Relaxed structures: C2/c Lu2SiO5(11-1) on I4/mcm SrS2(100)

2 cells of Lu2SiO5(11-1) on 3 of SrS2(100), with [1-10] along [001]; the film is strained by −1.0% and −2.8% in the plane and +1.8% along its normal. The learned potential PET-MAD placed the film on the substrate, for up to three pairs of terminations. DFT then relaxed up to 6 Å on each side of the interface, with the rest of the substrate held and the rest of the film rigid, and the same atoms of each slab alone.

The interface (64 Lu, 160 O, 72 S, 32 Si and 36 Sr atoms), relaxed in r2SCAN+rVV10:
364
Lattice="0 7.6353 0 -18.3085 0 0 0 0 53.76" pbc="T T F"
S -17.416 0 6.851
S -11.313 0 6.851
S -5.211 0 6.851
S -13.091 3.818 6.851
S -6.989 3.818 6.851
S -0.886 3.818 6.851
Sr -15.255 1.91 7.747
Sr -9.152 1.91 7.747
Sr -3.05 1.91 7.747
Sr -15.252 5.727 7.746
Sr -9.149 5.727 7.746
Sr -3.046 5.727 7.746
S -12.866 0 8.282
S -6.763 0 8.282
S -0.66 0 8.282
S -17.642 3.82 8.286
S -11.539 3.82 8.286
S -5.436 3.82 8.286
S -15.957 0.002 9.967
S -9.854 0.002 9.967
S -3.752 0.002 9.967
S -14.554 3.818 9.969
S -8.451 3.818 9.969
S -2.348 3.818 9.969
Sr -18.305 1.909 10.665
Sr -12.202 1.909 10.665
Sr -6.099 1.909 10.665
Sr -12.205 5.726 10.666
Sr -6.103 5.726 10.666
Sr 0 5.726 10.666
S -14.477 0.003 11.471
S -8.374 0.003 11.471
S -2.271 0.003 11.471
S -16.034 3.819 11.471
S -9.931 3.819 11.471
S -3.828 3.819 11.471
S -17.565 0 13.002
S -11.462 0 13.002
S -5.359 0 13.002
S -12.949 3.818 13.002
S -6.846 3.818 13.002
S -0.743 3.818 13.002
Sr -15.257 1.909 13.745
Sr -9.154 1.909 13.745
Sr -3.051 1.909 13.745
Sr -15.257 5.727 13.745
Sr -9.154 5.727 13.745
Sr -3.051 5.727 13.745
S -12.949 0 14.488
S -6.846 0 14.488
S -0.743 0 14.488
S -17.565 3.818 14.488
S -11.462 3.818 14.488
S -5.359 3.818 14.488
S -16 0 16.053
S -9.898 0 16.053
S -3.795 0 16.053
S -14.514 3.818 16.053
S -8.411 3.818 16.053
S -2.308 3.818 16.053
Sr -12.206 1.909 16.796
Sr -6.103 1.909 16.796
Sr 0 1.909 16.796
Sr -12.206 5.727 16.796
Sr -6.103 5.727 16.796
Sr 0 5.727 16.796
S -14.514 0 17.54
S -8.411 0 17.54
S -2.308 0 17.54
S -16 3.818 17.54
S -9.898 3.818 17.54
S -3.795 3.818 17.54
S -5.231 0.017 18.993
S -6.988 3.822 18.98
S -11.492 0.009 19.057
S -0.638 3.875 19.086
S -17.619 7.628 19.22
S -12.996 3.746 19.326
Sr -9.261 1.879 19.796
Sr -2.871 1.976 19.821
Sr -15.216 5.699 19.816
Sr -9.307 5.714 19.789
Sr -2.954 5.764 19.887
Sr -15.335 1.816 20.053
S -5.385 3.868 20.338
S -6.838 7.63 20.34
S -17.538 3.852 20.665
S -12.866 7.591 20.651
S -11.496 3.759 20.831
S -0.725 7.607 20.809
S -2.047 3.928 22.137
S -9.821 7.617 22.144
S -8.501 3.62 22.157
S -15.73 7.249 22.271
S -3.405 0.219 22.356
Sr -6.003 1.897 22.361
Sr -6.405 5.632 22.45
S -14.97 3.173 22.866
S -3.969 4.028 22.988
Sr -12.104 1.687 23.162
Sr -18.083 5.678 23.177
S -8.075 0.166 23.291
S -14.146 7.018 23.628
Sr -11.205 5.552 23.698
S -9.539 3.178 23.93
S -4.716 7.475 23.954
S -16.408 2.427 24.247
Sr -1.453 1.977 24.255
O -6.797 5.041 24.893
O -16.479 5.403 25.023
O -11.397 0.16 25.117
Lu -14.544 4.547 25.123
O -18.097 0.218 25.287
Lu -4.791 4.725 25.429
O -2.343 0.096 25.456
O -12.534 3.675 25.547
O -0.84 5.466 25.64
O -9.507 5.995 25.57
Lu -16.017 7.388 25.628
O -3.405 2.961 25.816
Lu -7.13 7.175 25.819
Si -1 7.029 26.008
Si -10.105 7.414 26.066
Lu -8.414 4.267 26.241
O -8.88 0.775 26.368
O -14.126 6.23 26.369
O -5.101 6.443 26.521
O -6.044 1.295 26.648
Lu -17.525 4.4 26.624
Lu -3.967 0.586 26.68
Lu -12.909 0.246 26.773
O -14.843 1.213 26.785
O -1.022 3.14 26.961
O -10.258 3.424 27.013
Si -11.873 3.537 27.046
O -15.182 3.874 27.07
Si -2.616 3.343 27.181
O -5.677 3.852 27.161
O -7.518 5.967 27.549
O -10.831 7.366 27.537
O -16.589 6.231 27.553
O -1.082 7.31 27.622
O -17.095 2.387 27.697
Si -15.487 2.388 27.68
Si -6.358 2.486 27.71
O -12.259 2.119 27.838
O -7.915 2.848 27.863
O -3.085 4.733 27.877
O -12.332 4.732 28.052
O -2.92 2.052 28.158
Lu -9.732 1.683 28.43
Lu -14.376 5.424 28.467
Lu -5.202 5.49 28.524
Lu -0.631 1.591 28.602
O -3.976 7.234 28.694
O -13.286 7.234 28.783
Si -17.116 6.373 29.092
Si -7.985 6.38 29.065
O -5.726 2.196 29.175
O -14.925 2.39 29.201
O -0.075 5.349 29.248
Lu -2.086 6.241 29.218
O -8.152 0.339 29.251
Lu -11.352 6.272 29.321
O -9.32 5.561 29.411
O -17.385 0.261 29.503
Lu -13.066 1.439 29.835
Lu -3.886 1.318 29.935
O -15.945 5.706 29.995
O -6.781 5.802 29.999
O -11.081 0.595 30.121
O -1.884 0.483 30.195
O -9.278 2.559 30.404
O -0.141 2.562 30.439
O -13.588 4.921 30.57
O -4.434 4.921 30.57
Lu -16.388 1.74 30.713
Lu -7.234 1.74 30.713
O -12.184 2.81 31.248
O -3.03 2.81 31.248
O -11.1 5.287 31.223
O -1.946 5.287 31.223
O -14.569 0.677 31.318
O -5.414 0.677 31.318
Lu -18.234 4.481 31.308
Lu -9.08 4.481 31.308
Si -12.403 4.374 31.509
Si -3.249 4.374 31.509
O -16.29 3.517 31.87
O -7.136 3.517 31.87
Lu -10.566 1.477 32.001
Lu -1.411 1.477 32.001
Lu -15.166 5.283 32.092
Lu -6.012 5.283 32.092
O -17.214 6.082 32.378
O -8.059 6.082 32.378
O -17.291 1.073 32.591
O -8.137 1.073 32.591
Si -14.054 0.704 32.853
O -12.453 0.658 32.855
Si -4.9 0.704 32.853
O -3.299 0.658 32.855
O -12.902 4.662 33.042
O -3.748 4.662 33.042
O -9.729 3.338 33.087
O -0.574 3.338 33.087
Si -17.733 7.296 33.28
O -10.179 7.343 33.278
Si -8.578 7.296 33.28
O -1.025 7.343 33.278
O -14.5 6.927 33.541
O -5.345 6.927 33.541
O -14.576 1.919 33.751
O -5.422 1.919 33.751
Lu -16.619 2.717 34.039
Lu -7.465 2.717 34.039
Lu -12.065 6.522 34.131
Lu -2.911 6.522 34.131
O -15.494 4.481 34.257
O -6.339 4.481 34.257
Si -10.227 3.624 34.621
Si -1.073 3.624 34.621
Lu -13.55 3.517 34.822
Lu -4.396 3.517 34.822
O -17.215 7.322 34.815
O -8.061 7.322 34.815
O -11.529 2.711 34.908
O -2.374 2.711 34.908
O -10.447 5.187 34.881
O -1.293 5.187 34.881
Lu -15.397 6.255 35.419
Lu -6.243 6.255 35.419
O -18.198 3.08 35.562
O -9.043 3.08 35.562
O -13.351 5.434 35.713
O -4.197 5.434 35.713
O -11.602 7.448 35.984
O -2.448 7.448 35.984
O -15.911 2.172 36.133
O -6.757 2.172 36.133
Lu -9.557 6.626 36.276
Lu -0.402 6.626 36.276
O -14.507 0.061 36.811
O -5.353 0.061 36.811
O -13.423 2.538 36.786
O -4.269 2.538 36.786
Lu -11.403 1.732 36.871
Lu -2.248 1.732 36.871
O -16.892 5.564 36.881
O -7.737 5.564 36.881
Si -14.726 1.625 37.072
Si -5.572 1.625 37.072
O -9.459 0.768 37.433
O -0.304 0.768 37.433
Lu -12.888 6.363 37.564
Lu -3.734 6.363 37.564
Lu -17.489 2.534 37.655
Lu -8.335 2.534 37.655
O -10.382 3.333 37.941
O -1.228 3.333 37.941
O -10.46 5.959 38.154
O -1.305 5.959 38.154
O -14.776 5.545 38.418
O -5.622 5.545 38.418
Si -16.377 5.59 38.416
Si -7.223 5.59 38.416
O -12.051 0.59 38.65
O -2.897 0.59 38.65
O -15.225 1.913 38.605
O -6.071 1.913 38.605
Si -10.901 4.547 38.843
Si -1.747 4.547 38.843
O -12.502 4.594 38.841
O -3.348 4.594 38.841
O -16.823 4.179 39.104
O -7.668 4.179 39.104
O -16.899 6.805 39.314
O -7.744 6.805 39.314
Lu -9.788 7.603 39.602
Lu -0.633 7.603 39.602
Lu -14.388 3.773 39.694
Lu -5.234 3.773 39.694
O -17.817 1.732 39.82
O -8.662 1.732 39.82
Si -12.55 0.875 40.184
Si -3.396 0.875 40.184
Lu -15.873 0.768 40.385
Lu -6.719 0.768 40.385
O -12.77 2.438 40.444
O -3.616 2.438 40.444
O -10.384 4.573 40.378
O -1.23 4.573 40.378
O -13.851 7.598 40.471
O -4.697 7.598 40.471
Lu -17.72 3.506 40.982
Lu -8.566 3.506 40.982
O -11.366 0.332 41.125
O -2.212 0.332 41.125
O -15.674 2.685 41.276
O -6.52 2.685 41.276
O -13.913 4.739 41.538
O -4.759 4.739 41.538
O -18.167 7.136 41.659
O -9.013 7.136 41.659
Lu -11.915 3.891 41.834
Lu -2.761 3.891 41.834
O -16.79 4.954 42.4
O -7.636 4.954 42.4
O -15.69 7.426 42.391
O -6.536 7.426 42.391
O -10.089 2.948 42.529
O -0.935 2.948 42.529
Lu -13.674 6.634 42.512
Lu -4.52 6.634 42.512
Si -17.005 6.523 42.599
Si -7.851 6.523 42.599
O -11.711 5.654 43.035
O -2.557 5.654 43.035
Lu -15.19 3.585 43.242
Lu -6.036 3.585 43.242
Lu -10.6 7.447 43.197
Lu -1.445 7.447 43.197
O -12.841 3.15 43.664
O -3.687 3.15 43.664
O -12.62 0.512 43.779
O -3.466 0.512 43.779
O -17.057 2.59 43.827
O -7.903 2.59 43.827
Si -9.475 2.863 44.026
Si -0.32 2.863 44.026
O -17.601 6.869 44.089
O -8.447 6.869 44.089
O -14.29 5.429 44.206
O -5.136 5.429 44.206
O -9.943 1.416 44.635
O -0.789 1.416 44.635
Si -13.13 1.82 44.607
Si -3.976 1.82 44.607
O -14.737 1.839 44.677
O -5.583 1.839 44.677
O -9.896 4.034 45.06
O -0.742 4.034 45.06
Lu -12.069 4.786 45.104
Lu -2.915 4.786 45.104
Lu -16.608 0.955 45.282
Lu -7.454 0.955 45.282
O -10.832 6.489 45.546
O -1.677 6.489 45.546
O -16.098 4.417 45.798
O -6.944 4.417 45.798
Si -14.859 5.481 45.786
Si -5.705 5.481 45.786
Lu -17.803 5.784 45.907
Lu -8.648 5.784 45.907
O -12.355 2.09 45.993
O -3.201 2.09 45.993
O -15.632 6.88 46.016
O -6.478 6.88 46.016
Lu -10.775 0.68 46.415
Lu -1.621 0.68 46.415
O -13.506 5.204 46.596
O -4.352 5.204 46.596
O -17.954 0.216 46.848
O -8.8 0.216 46.848

The strained slab of C2/c Lu2SiO5(11-1) alone (64 Lu, 160 O and 32 Si atoms), relaxed in r2SCAN+rVV10:
256
Lattice="0 7.6353 0 -18.3085 0 0 0 0 35.84" pbc="T T F"
O -16.121 5.047 7.039
O -6.966 5.047 7.04
O -11.42 0.081 7.246
O -2.266 0.08 7.246
Lu -14.154 4.587 7.416
Lu -4.999 4.588 7.417
O -12.599 3.174 7.843
O -3.445 3.174 7.843
O -9.302 6.005 7.817
O -0.149 6.004 7.818
Lu -16.267 7.102 7.906
Lu -7.112 7.103 7.906
O -17.947 0.816 8.002
O -8.793 0.817 8.005
Si -10.057 7.419 8.04
Si -0.903 7.418 8.039
O -14.094 6.416 8.259
O -4.94 6.417 8.26
Lu -17.484 4.33 8.578
Lu -8.33 4.33 8.577
Lu -12.857 0.472 8.731
Lu -3.703 0.472 8.731
O -15.026 1.223 8.734
O -5.872 1.223 8.734
Si -11.808 3.444 9.223
O -10.195 3.415 9.151
Si -2.654 3.444 9.224
O -1.041 3.414 9.152
O -14.972 3.86 9.196
O -5.816 3.86 9.196
O -10.622 7.488 9.618
O -1.467 7.489 9.617
O -16.458 6.051 9.716
O -7.304 6.05 9.716
Si -15.456 2.398 9.77
Si -6.302 2.399 9.77
O -17.034 2.661 9.96
O -7.879 2.662 9.96
O -12.311 4.764 10.039
O -3.156 4.764 10.038
O -12.096 2.107 10.155
O -2.942 2.107 10.156
Lu -9.751 1.681 10.578
Lu -0.597 1.682 10.579
Lu -14.323 5.468 10.607
Lu -5.168 5.469 10.607
O -13.202 7.241 10.753
O -4.047 7.241 10.753
Si -17.07 6.393 11.203
Si -7.916 6.393 11.203
O -14.843 2.262 11.261
O -5.689 2.262 11.262
Lu -11.253 6.282 11.293
Lu -2.098 6.282 11.293
O -17.31 0.326 11.397
O -8.155 0.326 11.397
O -9.235 5.488 11.397
O -0.08 5.487 11.397
Lu -13.02 1.356 11.971
Lu -3.865 1.356 11.971
O -15.898 5.79 12.135
O -6.743 5.79 12.135
O -11.031 0.524 12.25
O -1.877 0.524 12.25
O -9.28 2.567 12.506
O -0.126 2.567 12.506
O -13.572 4.932 12.644
O -4.417 4.932 12.644
Lu -16.372 1.751 12.787
Lu -7.217 1.751 12.787
O -12.168 2.821 13.322
O -3.014 2.821 13.322
O -11.084 5.298 13.297
O -1.93 5.298 13.297
O -14.552 0.688 13.392
O -5.398 0.688 13.392
Lu -18.218 4.492 13.382
Lu -9.063 4.492 13.382
Si -12.387 4.385 13.583
Si -3.232 4.385 13.583
O -16.273 3.528 13.944
O -7.119 3.528 13.944
Lu -10.549 1.488 14.075
Lu -1.395 1.488 14.075
Lu -15.15 5.294 14.166
Lu -5.995 5.294 14.166
O -17.197 6.093 14.451
O -8.043 6.093 14.451
O -17.274 1.084 14.665
O -8.12 1.084 14.665
Si -14.038 0.715 14.927
O -12.437 0.67 14.929
Si -4.883 0.715 14.927
O -3.283 0.67 14.929
O -12.886 4.673 15.116
O -3.732 4.673 15.116
O -9.712 3.35 15.161
O -0.558 3.35 15.161
Si -17.716 7.307 15.354
Si -8.562 7.307 15.354
O -10.163 7.354 15.352
O -1.008 7.354 15.352
O -14.483 6.939 15.615
O -5.329 6.939 15.615
O -14.559 1.93 15.825
O -5.405 1.93 15.825
Lu -16.603 2.728 16.113
Lu -7.448 2.728 16.113
Lu -12.048 6.534 16.205
Lu -2.894 6.534 16.205
O -15.477 4.492 16.331
O -6.323 4.492 16.331
Si -10.211 3.635 16.695
Si -1.056 3.635 16.695
Lu -13.533 3.528 16.895
Lu -4.379 3.528 16.895
O -17.199 7.333 16.888
O -8.045 7.333 16.888
O -11.512 2.722 16.982
O -2.358 2.722 16.982
O -10.431 5.199 16.954
O -1.277 5.199 16.954
Lu -15.381 6.266 17.493
Lu -6.226 6.266 17.493
O -18.181 3.092 17.636
O -9.027 3.092 17.636
O -13.335 5.445 17.787
O -4.18 5.445 17.787
O -11.586 7.459 18.057
O -2.432 7.459 18.057
O -15.895 2.183 18.207
O -6.74 2.183 18.207
Lu -9.54 6.638 18.349
Lu -0.386 6.638 18.349
O -14.491 0.072 18.885
O -5.337 0.072 18.885
Lu -11.386 1.744 18.945
Lu -2.232 1.744 18.945
O -13.407 2.549 18.86
O -4.253 2.549 18.86
O -16.875 5.575 18.954
O -7.721 5.575 18.954
Si -14.709 1.636 19.146
Si -5.555 1.636 19.146
O -9.442 0.779 19.507
O -0.288 0.779 19.507
Lu -12.872 6.374 19.638
Lu -3.718 6.374 19.638
Lu -17.473 2.546 19.729
Lu -8.318 2.546 19.729
O -10.366 3.344 20.014
O -1.212 3.344 20.014
O -10.443 5.971 20.228
O -1.289 5.971 20.228
Si -16.361 5.601 20.49
O -14.76 5.556 20.492
Si -7.206 5.601 20.49
O -5.606 5.556 20.492
O -12.035 0.601 20.724
O -2.881 0.601 20.724
O -15.209 1.924 20.679
O -6.054 1.924 20.679
O -12.486 4.605 20.915
Si -10.885 4.558 20.917
O -3.331 4.605 20.915
Si -1.731 4.558 20.917
O -16.806 4.19 21.178
O -7.652 4.19 21.178
O -16.882 6.817 21.388
O -7.728 6.817 21.388
Lu -9.771 7.614 21.675
Lu -0.617 7.614 21.675
Lu -14.371 3.785 21.768
Lu -5.217 3.785 21.768
O -17.8 1.744 21.894
O -8.646 1.744 21.894
Si -12.534 0.887 22.258
Si -3.379 0.887 22.258
Lu -15.856 0.779 22.458
Lu -6.702 0.779 22.458
O -12.754 2.45 22.517
O -3.6 2.45 22.517
O -10.367 4.584 22.451
O -1.213 4.584 22.451
O -13.835 7.609 22.545
O -4.681 7.609 22.545
Lu -17.703 3.517 23.056
Lu -8.549 3.517 23.056
O -11.35 0.343 23.199
O -2.196 0.343 23.199
O -15.657 2.696 23.35
O -6.503 2.696 23.35
O -13.897 4.75 23.612
O -4.743 4.75 23.612
O -18.151 7.147 23.733
O -8.996 7.147 23.733
Lu -11.898 3.902 23.907
Lu -2.744 3.902 23.907
O -16.774 4.965 24.474
O -7.619 4.965 24.474
O -15.674 7.437 24.465
O -6.519 7.437 24.465
O -10.073 2.959 24.603
O -0.918 2.959 24.603
Lu -13.658 6.645 24.585
Lu -4.503 6.645 24.585
Si -16.989 6.535 24.673
Si -7.834 6.535 24.673
O -11.694 5.665 25.108
O -2.54 5.665 25.108
Lu -15.174 3.596 25.316
Lu -6.02 3.596 25.316
Lu -10.583 7.459 25.271
Lu -1.429 7.459 25.271
O -12.825 3.161 25.738
O -3.671 3.161 25.738
O -12.604 0.523 25.852
O -3.45 0.523 25.852
O -17.041 2.601 25.901
O -7.886 2.601 25.901
Si -9.458 2.874 26.1
Si -0.304 2.874 26.1
O -17.585 6.88 26.163
O -8.43 6.88 26.163
O -14.273 5.44 26.28
O -5.119 5.44 26.28
O -9.927 1.427 26.709
O -0.773 1.427 26.709
Si -13.114 1.831 26.68
Si -3.959 1.831 26.68
O -14.721 1.85 26.751
O -5.567 1.85 26.751
O -9.88 4.046 27.134
O -0.726 4.046 27.134
Lu -12.053 4.797 27.178
Lu -2.898 4.797 27.178
Lu -16.592 0.966 27.356
Lu -7.437 0.966 27.356
O -10.815 6.501 27.62
O -1.661 6.501 27.62
O -16.082 4.428 27.872
O -6.927 4.428 27.872
Si -14.842 5.492 27.86
Si -5.688 5.492 27.86
Lu -17.786 5.795 27.98
Lu -8.632 5.795 27.98
O -12.338 2.101 28.067
O -3.184 2.101 28.067
O -15.616 6.892 28.089
O -6.461 6.892 28.089
Lu -10.759 0.691 28.489
Lu -1.605 0.691 28.489
O -13.49 5.215 28.67
O -4.335 5.215 28.67
O -17.938 0.227 28.922
O -8.783 0.227 28.922
